Relaxed structures: Fd-3m ZrMo2(100) on Fm-3m HfB12(100)

1 cell of ZrMo2(100) on 1 of HfB12(100), with [01-1] along [011]; the film is strained by −2.9% and −2.9% in the plane and +2.7% along its normal. The learned potential PET-MAD placed the film on the substrate, for up to three pairs of terminations. DFT then relaxed up to 6 Å on each side of the interface, with the rest of the substrate held and the rest of the film rigid, and the same atoms of each slab alone.

The interface (36 B, 3 Hf, 14 Mo and 7 Zr atoms), relaxed in r2SCAN+rVV10:
60
Lattice="5.2068 0 0 0 5.2068 0 0 0 38.4" pbc="T T F"
B 3.691 0.273 7.515
B 4.933 1.516 7.511
B 2.062 0.059 7.781
B 5.146 3.142 7.783
Hf 2.689 2.523 8.047
B 0.925 0.887 8.75
B 1.004 4.203 8.656
B 4.324 4.284 8.754
B 4.389 0.821 9.007
B 1.737 3.471 10.024
B 1.727 1.683 10.061
B 3.525 3.482 10.062
B 3.52 1.689 10.166
B 2.566 0.817 11.349
B 0.858 2.616 11.317
B 4.39 2.641 11.349
B 2.59 4.35 11.319
Hf 5.205 0.003 11.357
B 1.719 1.719 12.59
B 3.487 1.719 12.59
B 1.719 3.487 12.59
B 3.487 3.487 12.59
B 0.895 0.906 13.809
B 4.347 0.877 13.758
B 0.896 4.303 13.809
B 4.34 4.327 13.767
Hf 2.594 2.611 14.818
B 1.86 5.206 14.96
B 3.557 0.004 15.087
B 5.089 1.757 15.094
B 5.091 3.45 15.095
B 1.025 0.906 16.206
B 1.025 4.303 16.209
B 4.368 0.883 16.491
B 4.37 4.327 16.493
B 2.198 1.747 17.19
B 2.199 3.461 17.189
B 3.553 0.947 18.103
B 3.555 4.263 18.104
Zr 0.853 0.002 18.441
Mo 2.298 2.606 19.281
Mo 4.814 2.605 19.327
Zr 3.509 0.001 20.415
Mo 0.89 1.312 21.327
Mo 0.89 3.896 21.328
Zr 3.5 2.604 22.308
Mo 2.18 0 23.286
Mo 4.788 0.001 23.308
Zr 0.883 2.604 24.278
Mo 3.486 1.302 25.252
Mo 3.486 3.906 25.253
Zr 0.885 0.003 26.216
Mo 2.187 2.604 27.197
Mo 4.79 2.604 27.195
Zr 3.491 0.003 28.148
Mo 0.883 1.3 29.141
Mo 0.887 3.911 29.139
Zr 3.49 2.608 30.068
Mo 2.35 0.003 30.934
Mo 4.626 0.005 30.953

The strained slab of Fd-3m ZrMo2(100) alone (14 Mo and 7 Zr atoms), relaxed in r2SCAN+rVV10:
21
Lattice="5.2068 0 0 0 5.2068 0 0 0 25.6" pbc="T T F"
Zr 0.801 0.007 6.623
Mo 2.166 2.608 7.379
Mo 4.644 2.607 7.377
Zr 3.405 0.003 8.398
Mo 0.801 1.309 9.331
Mo 0.801 3.903 9.33
Zr 3.404 2.605 10.284
Mo 2.098 0.001 11.283
Mo 4.711 0.001 11.283
Zr 0.801 2.605 12.257
Mo 3.404 1.302 13.231
Mo 3.405 3.906 13.232
Zr 0.804 0.003 14.194
Mo 2.106 2.604 15.176
Mo 4.709 2.605 15.174
Zr 3.41 0.003 16.127
Mo 0.802 1.3 17.12
Mo 0.806 3.911 17.118
Zr 3.409 2.608 18.047
Mo 2.268 0.004 18.913
Mo 4.545 0.005 18.932

The interface (36 B, 3 Hf, 14 Mo and 7 Zr atoms), relaxed in r2SCAN+rVV10:
60
Lattice="5.2068 0 0 0 5.2068 0 0 0 38.4" pbc="T T F"
B 3.691 0.273 7.536
B 4.933 1.516 7.532
B 2.062 0.059 7.802
B 5.146 3.142 7.804
Hf 2.689 2.523 8.068
B 1.004 4.203 8.678
B 0.925 0.887 8.771
B 4.324 4.284 8.775
B 4.389 0.821 9.028
B 1.737 3.471 10.046
B 1.727 1.683 10.082
B 3.525 3.482 10.083
B 3.52 1.689 10.188
B 0.858 2.616 11.338
B 2.59 4.35 11.34
Hf 5.205 0.003 11.378
B 2.566 0.817 11.37
B 4.39 2.641 11.37
B 1.719 1.719 12.611
B 3.487 1.719 12.611
B 1.719 3.487 12.611
B 3.487 3.487 12.611
B 0.868 0.878 13.774
B 4.309 0.895 13.81
B 0.871 4.33 13.777
B 4.303 4.307 13.822
B 3.362 0.006 15.006
Hf 2.615 2.609 14.99
B 1.68 0.008 15.1
B 0.081 1.755 15.072
B 0.081 3.448 15.07
B 4.223 0.906 16.227
B 4.229 4.303 16.223
B 0.807 0.896 16.44
B 0.813 4.309 16.43
B 3.376 1.739 17.427
B 3.386 3.468 17.424
B 1.454 1.758 17.85
B 1.468 3.443 17.825
Mo 4.973 5.201 18.282
Mo 2.473 5.203 18.611
Zr 3.756 2.594 19.602
Mo 1.129 1.276 20.459
Mo 1.132 3.904 20.455
Zr 3.732 5.198 21.466
Mo 5.067 2.593 22.427
Mo 2.46 2.593 22.466
Zr 1.14 5.197 23.412
Mo 3.75 1.291 24.399
Mo 3.749 3.895 24.398
Zr 1.147 2.594 25.372
Mo 2.455 5.195 26.341
Mo 5.049 5.195 26.34
Zr 3.753 2.593 27.316
Mo 1.153 1.293 28.258
Mo 1.151 3.894 28.264
Zr 3.756 5.197 29.213
Mo 2.528 2.6 30.188
Mo 4.998 2.588 30.186
Zr 1.148 0.012 30.961

The strained slab of Fd-3m ZrMo2(100) alone (14 Mo and 7 Zr atoms), relaxed in r2SCAN+rVV10:
21
Lattice="5.2068 0 0 0 5.2068 0 0 0 25.6" pbc="T T F"
Mo 2.667 5.198 6.643
Mo 4.868 5.197 6.592
Zr 3.775 2.594 7.495
Mo 1.164 1.313 8.419
Mo 1.164 3.872 8.419
Zr 3.77 5.196 9.45
Mo 2.473 2.592 10.401
Mo 5.069 2.592 10.398
Zr 1.167 5.196 11.386
Mo 3.771 1.29 12.37
Mo 3.77 3.893 12.37
Zr 1.167 2.593 13.343
Mo 2.475 5.194 14.312
Mo 5.069 5.194 14.311
Zr 3.773 2.592 15.287
Mo 1.173 1.292 16.23
Mo 1.172 3.893 16.235
Zr 3.777 5.196 17.184
Mo 2.548 2.599 18.159
Mo 5.018 2.587 18.157
Zr 1.168 0.011 18.932
